Relaxed structures: Pm-3n W(100) on Fm-3m TaN(100)

2 cells of W(100) on 5 of TaN(100), with [01-1] along [01-3]; the film is strained by −2.6% and −2.6% in the plane and +1.6% along its normal. The learned potential PET-MAD placed the film on the substrate, for up to three pairs of terminations. DFT then relaxed up to 6 Å on each side of the interface, with the rest of the substrate held and the rest of the film rigid, and the same atoms of each slab alone.

The interface (N30Ta30W40), relaxed in r2SCAN+rVV10:
100
Lattice="3.1032 6.2063 0 -6.2063 3.1032 0 0 0 38.4" pbc="T T F"
N -3.381 3.003 6.609
N -0.277 3.003 6.609
N -3.381 6.106 6.609
N -0.277 6.106 6.609
N 2.826 6.106 6.609
Ta -1.831 1.448 6.97
Ta -4.934 4.551 6.97
Ta -1.831 4.551 6.97
Ta 1.272 4.551 6.97
Ta -1.831 7.654 6.97
Ta -3.341 3.025 8.895
Ta -0.238 3.025 8.895
Ta -3.341 6.128 8.895
Ta -0.238 6.128 8.895
Ta 2.865 6.128 8.895
N -1.789 1.476 9.146
N -4.892 4.58 9.146
N -1.789 4.58 9.146
N 1.314 4.58 9.146
N -1.789 7.683 9.146
N -3.404 3.011 11.15
N -0.301 3.011 11.15
N -3.404 6.114 11.15
N -0.301 6.114 11.15
N 2.802 6.114 11.15
Ta -1.844 1.462 11.361
Ta -4.947 4.565 11.361
Ta -1.844 4.565 11.361
Ta 1.259 4.565 11.361
Ta -1.844 7.668 11.361
Ta -3.245 3.033 13.349
Ta -0.249 2.841 13.412
Ta -3.177 6.161 13.368
Ta -0.392 6.166 13.392
Ta 2.835 6.286 13.378
N -4.711 4.604 13.489
N 1.28 4.564 13.522
N -1.681 4.449 13.551
N -1.815 7.894 13.581
N -1.93 1.411 13.686
N -3.363 3.054 15.604
Ta -5.072 4.551 15.587
N 2.846 6.045 15.589
N -3.507 6.107 15.554
N -0.196 6.153 15.62
N -0.307 3.131 15.686
Ta -1.855 4.745 15.669
Ta -1.824 7.516 15.684
Ta 1.273 4.637 15.831
Ta -1.76 1.49 15.911
N -4.867 4.598 17.692
N -1.821 4.617 17.719
N -1.775 7.783 17.741
N 1.165 4.654 17.932
Ta -3.425 6.172 17.887
Ta 2.846 6.254 17.852
N -2.021 1.384 18.035
Ta -0.304 2.976 17.983
Ta -3.349 3.111 18.267
Ta -0.75 6.265 18.857
W 1.281 4.47 20.046
W -1.487 1.162 20.107
W -3.059 5.66 20.5
W -2.647 8.446 20.533
W -1.071 3.773 20.615
W -3.454 3.006 20.82
W 0.745 1.825 21.536
W -0.653 6.471 21.588
W 1.982 6.094 22.854
W -1.864 2.206 23.037
W 0.094 4.16 22.974
W -3.416 6.874 22.994
W -4.627 2.6 23.092
W -2.65 4.563 23.06
W 0.836 1.838 24.213
W -0.687 6.474 24.214
W -1.481 1.053 25.538
W -3.421 2.993 25.539
W -1.092 3.768 25.538
W 1.234 4.544 25.539
W -3.033 5.708 25.538
W -2.643 8.423 25.538
W 0.847 1.829 26.797
W -0.704 6.484 26.797
W -1.866 2.21 28.102
W -4.584 2.606 28.075
W 0.071 4.158 28.075
W -2.647 4.551 28.103
W 2.008 6.103 28.103
W -3.418 6.865 28.102
W 0.848 1.831 29.365
W -0.703 6.485 29.365
W -3.41 3 30.56
W -1.096 3.768 30.563
W 1.244 4.551 30.56
W -2.648 8.422 30.563
W -1.477 1.057 30.799
W -3.029 5.712 30.799
W 0.853 1.832 31.786
W -0.699 6.486 31.786

The strained slab of Pm-3n W(100) alone (W40), relaxed in r2SCAN+rVV10:
40
Lattice="3.1032 6.2063 0 -6.2063 3.1032 0 0 0 25.6" pbc="T T F"
W -1.518 1.075 7.2
W -3.07 5.73 7.2
W -3.443 3.02 7.311
W -1.146 3.786 7.311
W 1.211 4.572 7.311
W -2.697 8.44 7.311
W 0.809 1.851 8.182
W -0.743 6.506 8.182
W -1.903 2.228 9.693
W -4.621 2.627 9.709
W 0.033 4.179 9.709
W -2.686 4.577 9.693
W 1.969 6.129 9.693
W -3.454 6.883 9.693
W 0.809 1.851 10.912
W -0.743 6.506 10.912
W -1.519 1.075 12.217
W -3.459 3.015 12.218
W -1.13 3.791 12.216
W 1.196 4.566 12.218
W -3.071 5.73 12.217
W -2.681 8.445 12.216
W 0.809 1.851 13.476
W -0.742 6.506 13.476
W -1.904 2.232 14.78
W -4.622 2.628 14.753
W 0.033 4.18 14.753
W -2.685 4.574 14.781
W 1.97 6.125 14.781
W -3.456 6.887 14.78
W 0.81 1.853 16.043
W -0.741 6.508 16.043
W -3.448 3.022 17.238
W -1.134 3.79 17.241
W 1.206 4.573 17.238
W -2.686 8.445 17.241
W -1.515 1.08 17.477
W -3.067 5.734 17.477
W 0.815 1.854 18.465
W -0.737 6.509 18.465

The interface (N30Ta30W40), relaxed in r2SCAN+rVV10:
100
Lattice="3.1032 6.2063 0 -6.2063 3.1032 0 0 0 38.4" pbc="T T F"
N -3.381 3.003 6.815
N -0.277 3.003 6.815
N -3.381 6.106 6.815
N -0.277 6.106 6.815
N 2.826 6.106 6.815
Ta -1.831 1.448 7.176
Ta -4.934 4.551 7.176
Ta -1.831 4.551 7.176
Ta 1.272 4.551 7.176
Ta -1.831 7.654 7.176
Ta -3.341 3.025 9.101
Ta -0.238 3.025 9.101
Ta -3.341 6.128 9.101
Ta -0.238 6.128 9.101
Ta 2.865 6.128 9.101
N -1.789 1.476 9.352
N -4.892 4.58 9.352
N -1.789 4.58 9.352
N 1.314 4.58 9.352
N -1.789 7.683 9.352
N -3.404 3.011 11.356
N -0.301 3.011 11.356
N -3.404 6.114 11.356
N -0.301 6.114 11.356
N 2.802 6.114 11.356
Ta -1.844 1.462 11.567
Ta -4.947 4.565 11.567
Ta -1.844 4.565 11.567
Ta 1.259 4.565 11.567
Ta -1.844 7.668 11.567
Ta -3.187 3.031 13.59
Ta -0.428 3.011 13.595
N -4.911 4.574 13.645
Ta 2.839 5.962 13.57
Ta -0.23 6.125 13.555
Ta -3.328 6.281 13.564
N 1.148 4.483 13.8
N -1.638 7.738 13.798
N -1.769 1.307 13.878
N -1.826 4.74 13.871
N -3.459 3.009 15.791
N -0.157 3.035 15.8
Ta -4.923 4.562 15.787
N -3.303 5.987 15.798
N 2.777 6.262 15.803
Ta 1.433 4.598 15.94
N -0.254 6.126 15.935
Ta -1.943 7.655 15.934
Ta -1.832 1.657 16.019
Ta -1.788 4.397 16.009
N -4.9 4.57 17.893
N 1.123 4.538 17.976
Ta -3.551 6.215 18.035
N -1.625 7.718 17.972
Ta -3.16 9.138 18.029
N -1.719 1.517 18.115
N -1.884 4.534 18.112
Ta -0.251 6.129 18.42
Ta -3.331 2.944 18.816
Ta -0.277 3.115 18.818
W -1.308 0.788 20.119
W -2.293 5.271 20.12
W -3.349 7.685 21.168
W 0.947 2.652 21.299
W -4.54 3.409 21.297
W 0.178 4.97 21.287
W -0.671 7.296 21.294
W -1.797 3.03 21.409
W -1.013 0.701 22.671
W -2.581 5.361 22.672
W 1.698 4.194 23.829
W -2.188 8.075 23.832
W -2.971 2.643 23.895
W -0.622 3.419 23.895
W -4.901 4.582 23.914
W -0.245 6.134 23.878
W -1.03 0.696 25.196
W -2.564 5.366 25.196
W 0.918 2.644 26.436
W -1.796 3.032 26.436
W -4.512 3.42 26.435
W 0.142 4.972 26.435
W -0.633 7.299 26.436
W -3.348 7.686 26.436
W -1.019 0.704 27.74
W -2.571 5.359 27.74
W -4.898 4.584 28.942
W -0.243 6.136 28.942
W -2.952 2.646 28.965
W -0.638 3.417 28.966
W 1.703 4.197 28.965
W -2.19 8.072 28.966
W -1.016 0.702 30.416
W -2.567 5.357 30.416
W 0.929 2.646 31.336
W -4.507 3.416 31.34
W 0.148 4.968 31.34
W -0.623 7.301 31.336
W -1.788 3.035 31.512
W -3.339 7.69 31.512

The strained slab of Pm-3n W(100) alone (W40), relaxed in r2SCAN+rVV10:
40
Lattice="3.1032 6.2063 0 -6.2063 3.1032 0 0 0 25.6" pbc="T T F"
W -1.014 0.721 7.131
W -2.566 5.375 7.131
W -1.79 3.048 8.2
W -3.341 7.703 8.2
W 0.926 2.658 8.328
W -4.506 3.438 8.327
W 0.149 4.99 8.327
W -0.625 7.313 8.328
W -1.014 0.721 9.567
W -2.565 5.376 9.567
W -2.95 2.662 10.801
W -0.629 3.435 10.8
W 1.704 4.213 10.801
W -2.181 8.09 10.8
W -4.893 4.6 10.877
W -0.238 6.151 10.877
W -1.014 0.721 12.15
W -2.565 5.376 12.15
W 0.925 2.661 13.383
W -1.789 3.048 13.383
W -4.505 3.437 13.382
W 0.15 4.989 13.382
W -0.626 7.316 13.383
W -3.34 7.703 13.383
W -1.012 0.721 14.687
W -2.564 5.375 14.687
W -2.945 2.662 15.912
W -0.631 3.434 15.913
W 1.71 4.214 15.912
W -4.891 4.601 15.889
W -0.236 6.153 15.889
W -2.183 8.088 15.913
W -1.008 0.719 17.363
W -2.56 5.373 17.363
W 0.936 2.663 18.283
W -4.5 3.433 18.287
W 0.155 4.985 18.287
W -0.616 7.317 18.283
W -1.781 3.052 18.459
W -3.332 7.707 18.459
